Relaxed structures: Pm-3m TbHg(100) on Pna21 BiInO3(110)

5 cells of TbHg(100) on 1 of BiInO3(110), with [02-1] along [1-10]; the film is strained by +0.7% and −0.8% in the plane and +0.1% along its normal. The learned potential PET-MAD placed the film on the substrate, for up to three pairs of terminations. DFT then relaxed up to 6 Å on each side of the interface, with the rest of the substrate held and the rest of the film rigid, and the same atoms of each slab alone.

The interface (20 Bi, 20 Hg, 20 In, 60 O and 20 Tb atoms), relaxed in r2SCAN+rVV10:
140
Lattice="8.1991 0 0 0 8.3225 0 0 0 48" pbc="T T F"
O 7.998 5.926 6.617
O 2.916 5.25 6.686
Bi 0.975 4.319 6.913
Bi 4.972 4.267 6.928
O 6.957 3.767 8.003
O 5.208 6.026 7.998
O 5.197 1.103 8.374
In 3.117 6.223 8.544
O 2.432 8.136 8.465
In 7.249 6.088 8.57
In 3.215 1.72 8.718
In 7.141 1.853 8.742
O 3.892 3.711 8.72
O 1.152 5.233 8.931
O 1.049 1.975 9.295
O 7.469 8.073 9.29
Bi 1.214 0.002 10.396
Bi 5.324 8.304 10.435
O 6.738 5.413 10.616
O 3.674 6.054 10.63
O 6.377 1.946 10.745
O 3.415 1.198 10.787
Bi 4.835 4.208 10.86
Bi 0.738 4.132 10.958
O 0.906 6.073 12
O 2.688 3.87 12.064
O 0.854 1.204 12.334
O 6.38 8.034 12.463
In 2.922 1.855 12.74
In 7.024 1.855 12.743
In 2.926 6.017 12.742
In 7.023 6.017 12.739
O 7.666 3.872 13.019
O 4.994 5.366 13.148
O 3.162 8.034 13.4
O 4.948 1.941 13.462
Bi 5.099 8.309 14.542
Bi 1.009 8.309 14.552
O 2.394 5.366 14.742
O 7.304 1.204 14.832
O 2.078 1.941 14.769
O 7.619 6.102 14.806
Bi 0.489 4.148 15.022
Bi 4.598 4.148 15.033
O 4.749 6.102 16.113
O 6.535 3.872 16.174
O 4.703 1.204 16.426
O 2.031 8.034 16.555
In 2.675 1.855 16.835
In 6.772 1.855 16.832
In 2.673 6.017 16.831
In 6.776 6.017 16.834
O 3.317 3.872 17.111
O 0.645 5.366 17.24
O 7.012 8.034 17.492
O 0.599 1.941 17.554
Bi 0.75 8.309 18.634
Bi 4.859 8.309 18.644
O 6.244 5.366 18.834
O 2.954 1.204 18.924
O 5.928 1.941 18.861
O 3.27 6.102 18.898
Bi 0.249 4.148 19.124
Bi 4.339 4.148 19.114
O 0.4 6.102 20.205
O 2.186 3.872 20.266
O 0.354 1.204 20.518
O 5.881 8.034 20.647
In 2.422 1.855 20.924
In 6.525 1.855 20.927
In 2.426 6.017 20.926
In 6.523 6.017 20.923
O 7.167 3.872 21.203
O 4.495 5.366 21.332
O 4.468 2.054 21.604
O 2.769 8.048 21.59
Bi 4.564 0.037 22.696
O 1.805 2.347 22.946
O 6.941 1.596 22.98
O 1.939 5.391 22.995
O 7.142 6.224 22.979
Bi 0.132 3.86 23.122
Bi 4.166 4.079 23.093
Bi 0.088 8.143 23.078
O 4.368 6.148 24.175
O 6.008 3.968 24.359
O 4.235 1.506 24.482
O 1.623 8.042 24.736
In 2.241 1.691 24.948
In 2.453 6.211 24.94
O 6.943 8.096 24.9
In 6.252 1.877 25.036
In 6.302 6.049 25.015
O 0.203 2.465 25.179
O 2.261 4.468 26.021
O 7.49 5.256 26.68
O 5.747 2.69 27.028
Tb 0.483 3.454 26.988
O 2.534 2.159 27.11
Bi 8.138 0.119 27.32
Tb 3.927 3.852 27.368
Bi 4.379 6.985 27.602
Tb 7.131 6.027 28.629
Tb 2.459 0.689 28.669
Tb 5.918 1.426 28.741
Hg 1.723 5.733 30.391
Hg 3.678 2.636 30.522
Hg 8.197 0.37 30.551
Hg 6.507 3.871 30.714
Hg 5.014 7.346 30.731
Tb 0.95 3.081 31.931
Tb 4.146 4.873 32.44
Tb 7.525 6.335 32.428
Tb 2.495 8.159 32.432
Tb 5.845 1.421 32.5
Hg 0.087 0.615 34.196
Hg 3.367 2.279 34.196
Hg 6.647 3.944 34.196
Hg 1.727 5.608 34.196
Hg 5.007 7.273 34.196
Tb 5.827 1.447 36.045
Tb 0.907 3.112 36.045
Tb 4.187 4.776 36.045
Tb 7.467 6.441 36.045
Tb 2.547 8.105 36.045
Hg 0.088 0.621 37.892
Hg 3.367 2.286 37.892
Hg 6.647 3.95 37.892
Hg 1.728 5.615 37.892
Hg 5.007 7.279 37.892
Tb 5.825 1.44 39.772
Tb 0.906 3.105 39.772
Tb 4.186 4.769 39.772
Tb 7.465 6.434 39.772
Tb 2.546 8.098 39.772
Hg 0.083 0.607 41.424
Hg 3.363 2.271 41.424
Hg 6.643 3.936 41.424
Hg 1.723 5.6 41.424
Hg 5.003 7.265 41.424

The slab of Pna21 BiInO3(110) alone (20 Bi, 20 In and 60 O atoms), relaxed in r2SCAN+rVV10:
100
Lattice="8.1991 0 0 0 8.3225 0 0 0 33.6" pbc="T T F"
O 7.998 5.926 6.582
O 2.916 5.25 6.651
Bi 0.975 4.319 6.878
Bi 4.972 4.267 6.893
O 6.957 3.767 7.968
O 5.208 6.026 7.963
O 5.197 1.103 8.339
O 2.432 8.136 8.43
In 7.249 6.088 8.535
In 3.117 6.223 8.509
In 3.215 1.72 8.683
In 7.141 1.853 8.707
O 3.892 3.711 8.685
O 1.152 5.233 8.896
O 1.049 1.975 9.26
O 7.469 8.073 9.255
Bi 1.214 0.002 10.361
Bi 5.324 8.304 10.4
O 6.738 5.413 10.581
O 3.674 6.054 10.595
O 6.377 1.946 10.71
O 3.415 1.198 10.752
Bi 4.835 4.208 10.825
Bi 0.738 4.132 10.923
O 2.688 3.87 12.029
O 0.906 6.073 11.964
O 0.854 1.204 12.299
O 6.38 8.034 12.428
In 2.922 1.855 12.705
In 7.024 1.855 12.708
In 2.926 6.017 12.707
In 7.023 6.017 12.704
O 7.666 3.872 12.984
O 4.994 5.366 13.113
O 4.948 1.941 13.427
O 3.162 8.034 13.365
Bi 1.009 8.309 14.517
Bi 5.099 8.309 14.507
O 2.078 1.941 14.734
O 2.394 5.366 14.707
O 7.304 1.204 14.797
O 7.619 6.102 14.77
Bi 0.489 4.148 14.987
Bi 4.598 4.148 14.998
O 6.535 3.872 16.139
O 4.749 6.102 16.078
O 4.703 1.204 16.391
O 2.031 8.034 16.52
In 2.675 1.855 16.8
In 6.772 1.855 16.797
In 2.673 6.017 16.796
In 6.776 6.017 16.799
O 3.317 3.872 17.076
O 0.645 5.366 17.205
O 0.599 1.941 17.518
O 7.012 8.034 17.457
Bi 0.75 8.309 18.599
Bi 4.859 8.309 18.609
O 5.928 1.941 18.826
O 6.244 5.366 18.799
O 2.954 1.204 18.889
O 3.27 6.102 18.862
Bi 0.249 4.148 19.089
Bi 4.339 4.148 19.079
O 2.186 3.872 20.231
O 0.4 6.102 20.169
O 0.354 1.204 20.483
O 5.881 8.034 20.612
In 2.422 1.855 20.889
In 6.525 1.855 20.892
In 2.426 6.017 20.891
In 6.523 6.017 20.888
O 7.167 3.872 21.168
O 4.495 5.366 21.297
O 4.446 1.902 21.637
O 2.667 8.032 21.552
Bi 4.605 8.283 22.654
Bi 0.505 0.044 22.753
O 1.911 5.375 22.84
O 7.157 6.108 22.89
O 6.809 1.234 23.012
O 1.668 1.879 22.987
Bi 0.029 4.154 23.191
Bi 4.141 4.163 23.242
O 6.071 3.908 24.349
O 4.291 6.112 24.356
O 4.208 1.059 24.704
In 2.134 5.882 24.908
In 6.402 6.012 24.886
O 1.456 7.885 24.901
In 6.299 1.924 25.05
In 2.227 2.019 25.067
O 2.878 3.948 25.127
O 0.149 5.284 25.261
O 0.135 1.866 25.642
O 6.601 7.926 25.62
Bi 0.353 0.093 26.684
Bi 4.372 0.183 26.73
O 2.433 1.087 26.954
O 5.559 1.788 27.014

The strained slab of Pm-3m TbHg(100) alone (20 Hg and 20 Tb atoms), relaxed in r2SCAN+rVV10:
40
Lattice="8.1991 0 0 0 8.3225 0 0 0 25.92" pbc="T T F"
Tb 5.786 1.486 6.771
Tb 0.867 3.151 6.771
Tb 4.147 4.815 6.771
Tb 7.426 6.48 6.771
Tb 2.507 8.144 6.771
Hg 0.047 0.654 8.254
Hg 3.327 2.319 8.254
Hg 6.606 3.983 8.254
Hg 1.687 5.648 8.254
Hg 4.966 7.312 8.254
Tb 5.786 1.485 10.269
Tb 0.866 3.15 10.269
Tb 4.146 4.814 10.269
Tb 7.426 6.479 10.269
Tb 2.506 8.143 10.269
Hg 0.046 0.652 12.069
Hg 3.326 2.317 12.069
Hg 6.606 3.981 12.069
Hg 1.686 5.646 12.069
Hg 4.966 7.31 12.069
Tb 5.785 1.485 13.918
Tb 0.866 3.149 13.918
Tb 4.146 4.814 13.918
Tb 7.425 6.478 13.918
Tb 2.506 8.143 13.918
Hg 0.047 0.659 15.764
Hg 3.326 2.323 15.764
Hg 6.606 3.988 15.764
Hg 1.686 5.652 15.764
Hg 4.966 7.317 15.764
Tb 5.784 1.478 17.644
Tb 0.865 3.143 17.644
Tb 4.144 4.807 17.644
Tb 7.424 6.471 17.644
Tb 2.505 8.136 17.644
Hg 0.042 0.644 19.297
Hg 3.321 2.309 19.297
Hg 6.601 3.973 19.297
Hg 1.682 5.638 19.297
Hg 4.961 7.302 19.297

The interface (20 Bi, 20 Hg, 20 In, 60 O and 20 Tb atoms), relaxed in r2SCAN+rVV10:
140
Lattice="8.1991 0 0 0 8.3225 0 0 0 50.4" pbc="T T F"
Bi 1.261 4.362 7.676
O 3.09 5.416 7.661
O 2.349 2.658 7.848
Bi 4.95 4.159 7.978
O 7.081 3.834 8.88
O 5.376 6.034 8.88
O 5.213 1.299 9.42
In 3.099 1.834 9.588
In 3.251 6.17 9.634
In 7.194 1.912 9.733
O 1.119 5.329 9.665
O 2.621 8.103 9.678
In 7.242 5.916 9.796
O 3.977 3.887 9.874
O 7.491 7.995 10.241
O 0.988 1.921 10.415
Bi 5.25 0.14 11.398
Bi 1.196 8.311 11.4
O 6.73 5.253 11.731
O 3.694 6.002 11.719
O 3.462 1.424 11.776
O 6.447 1.985 11.766
Bi 4.791 4.104 11.989
Bi 0.742 4.079 12.12
O 0.891 6.053 13.045
O 2.623 3.877 13.236
O 0.854 1.204 13.383
O 6.38 8.034 13.513
In 2.922 1.855 13.79
In 7.024 1.855 13.793
In 2.926 6.017 13.791
In 7.023 6.017 13.789
O 7.666 3.872 14.069
O 4.994 5.366 14.198
O 3.162 8.034 14.449
O 4.948 1.941 14.511
Bi 1.009 8.309 15.602
Bi 5.099 8.309 15.591
O 2.078 1.941 15.818
O 2.394 5.366 15.791
O 7.304 1.204 15.882
O 7.619 6.102 15.855
Bi 0.489 4.148 16.071
Bi 4.598 4.148 16.082
O 6.535 3.872 17.224
O 4.749 6.102 17.162
O 4.703 1.204 17.475
O 2.031 8.034 17.605
In 2.675 1.855 17.885
In 6.772 1.855 17.882
In 2.673 6.017 17.88
In 6.776 6.017 17.883
O 3.317 3.872 18.16
O 0.645 5.366 18.29
O 7.012 8.034 18.541
O 0.599 1.941 18.603
Bi 0.75 8.309 19.683
Bi 4.859 8.309 19.694
O 5.928 1.941 19.91
O 6.244 5.366 19.883
O 3.27 6.102 19.947
O 2.954 1.204 19.974
Bi 0.249 4.148 20.174
Bi 4.339 4.148 20.163
O 2.186 3.872 21.316
O 0.4 6.102 21.254
O 0.354 1.204 21.567
O 5.881 8.034 21.696
In 2.422 1.855 21.974
In 6.525 1.855 21.976
In 2.426 6.017 21.975
In 6.523 6.017 21.973
O 7.167 3.872 22.252
O 4.495 5.366 22.382
O 4.459 1.968 22.619
O 2.729 8.052 22.591
Bi 4.598 0.074 23.754
Bi 0.408 0.117 23.98
O 6.729 1.216 24.006
O 1.62 1.97 23.983
O 1.933 5.447 23.969
O 7.149 6.199 24.074
Bi 0.162 4.139 24.174
Bi 4.244 4.058 24.164
O 6.187 3.909 25.319
O 4.313 1.701 25.437
O 4.315 5.856 25.393
In 2.342 1.784 26.04
O 0.009 1.077 26.123
O 1.686 3.789 26.106
In 2.366 5.865 26.117
In 6.314 5.971 26.077
In 6.269 1.977 26.238
O 2.061 7.934 26.154
O 0.115 5.901 26.935
Bi 0.511 8.047 27.727
O 6.98 3.053 27.994
O 1.95 1.917 28.139
Tb 0.842 3.94 28.118
O 2.61 5.346 28.203
Bi 5.352 7.984 28.171
Tb 3.817 5.662 29.835
Tb 2.678 1.099 29.938
Tb 6.25 2.43 29.859
Tb 7.608 7.156 30.402
Hg 0.256 1.469 31.747
Hg 3.811 3.229 31.708
Hg 6.583 4.773 31.689
Hg 2.014 6.926 31.877
Hg 5.146 0.004 32.036
Tb 1.088 4.194 33.08
Tb 4.368 5.761 33.64
Tb 2.721 0.938 33.734
Tb 6.099 2.431 33.718
Tb 7.661 7.402 33.798
Hg 0.292 1.639 35.465
Hg 3.571 3.303 35.465
Hg 6.851 4.968 35.465
Hg 1.932 6.632 35.465
Hg 5.211 8.296 35.465
Tb 2.752 0.806 37.315
Tb 6.031 2.471 37.315
Tb 1.112 4.135 37.315
Tb 4.391 5.8 37.315
Tb 7.671 7.464 37.315
Hg 0.292 1.645 39.161
Hg 3.572 3.309 39.161
Hg 6.851 4.974 39.161
Hg 1.932 6.638 39.161
Hg 5.212 8.303 39.161
Tb 2.75 0.8 41.041
Tb 6.03 2.464 41.041
Tb 1.11 4.129 41.041
Tb 4.39 5.793 41.041
Tb 7.67 7.458 41.041
Hg 0.287 1.63 42.693
Hg 3.567 3.295 42.693
Hg 6.847 4.959 42.693
Hg 1.927 6.624 42.693
Hg 5.207 8.288 42.693

The slab of Pna21 BiInO3(110) alone (20 Bi, 20 In and 60 O atoms), relaxed in r2SCAN+rVV10:
100
Lattice="8.1991 0 0 0 8.3225 0 0 0 33.6" pbc="T T F"
Bi 1.261 4.362 6.594
O 3.09 5.416 6.579
O 2.349 2.658 6.766
Bi 4.95 4.159 6.896
O 7.081 3.834 7.798
O 5.376 6.034 7.798
O 5.213 1.299 8.338
In 3.099 1.834 8.506
O 1.119 5.329 8.583
In 3.251 6.17 8.552
O 2.621 8.103 8.596
In 7.194 1.912 8.651
In 7.242 5.916 8.714
O 3.977 3.887 8.793
O 7.491 7.995 9.159
O 0.988 1.921 9.333
Bi 5.25 0.14 10.316
Bi 1.196 8.311 10.318
O 6.73 5.253 10.649
O 3.694 6.002 10.637
O 3.462 1.424 10.694
O 6.447 1.985 10.684
Bi 4.791 4.104 10.907
Bi 0.742 4.079 11.038
O 0.891 6.053 11.963
O 2.623 3.877 12.154
O 0.854 1.204 12.302
O 6.38 8.034 12.431
In 2.922 1.855 12.708
In 7.024 1.855 12.711
In 2.926 6.017 12.71
In 7.023 6.017 12.707
O 7.666 3.872 12.987
O 4.994 5.366 13.116
O 4.948 1.941 13.429
O 3.162 8.034 13.367
Bi 1.009 8.309 14.52
Bi 5.099 8.309 14.509
O 2.078 1.941 14.736
O 2.394 5.366 14.709
O 7.304 1.204 14.8
O 7.619 6.102 14.773
Bi 0.489 4.148 14.989
Bi 4.598 4.148 15
O 6.535 3.872 16.142
O 4.749 6.102 16.08
O 4.703 1.204 16.393
O 2.031 8.034 16.523
In 2.675 1.855 16.803
In 6.772 1.855 16.8
In 2.673 6.017 16.799
In 6.776 6.017 16.801
O 3.317 3.872 17.078
O 0.645 5.366 17.208
O 0.599 1.941 17.521
O 7.012 8.034 17.459
Bi 0.75 8.309 18.601
Bi 4.859 8.309 18.612
O 5.928 1.941 18.828
O 6.244 5.366 18.801
O 2.954 1.204 18.892
O 3.27 6.102 18.865
Bi 0.249 4.148 19.092
Bi 4.339 4.148 19.081
O 2.186 3.872 20.234
O 0.4 6.102 20.172
O 0.354 1.204 20.485
O 5.881 8.034 20.614
In 2.422 1.855 20.892
In 6.525 1.855 20.895
In 2.426 6.017 20.893
In 6.523 6.017 20.89
O 7.167 3.872 21.171
O 4.495 5.366 21.3
O 2.731 8.037 21.436
O 4.459 1.884 21.639
Bi 4.599 8.235 22.547
Bi 0.553 8.271 22.693
O 6.823 1.091 22.949
O 1.865 5.599 22.906
O 7.095 6.147 22.92
O 1.66 1.836 22.958
Bi 4.167 4.148 23.29
Bi 0.104 4.312 23.279
O 4.354 6.072 24.272
O 6.045 3.828 24.454
O 1.37 8.05 24.807
In 6.305 1.748 24.879
In 6.354 6.068 24.942
O 4.23 1.164 25.019
In 2.101 2.002 25.044
O 2.725 3.938 24.995
In 2.249 5.992 25.09
O 0.138 5.453 25.265
O 8.166 1.869 25.802
O 6.466 7.984 25.795
Bi 0.392 8.318 26.695
O 2.972 6.83 26.834
Bi 4.082 0.2 26.997
O 2.263 1.263 27.021
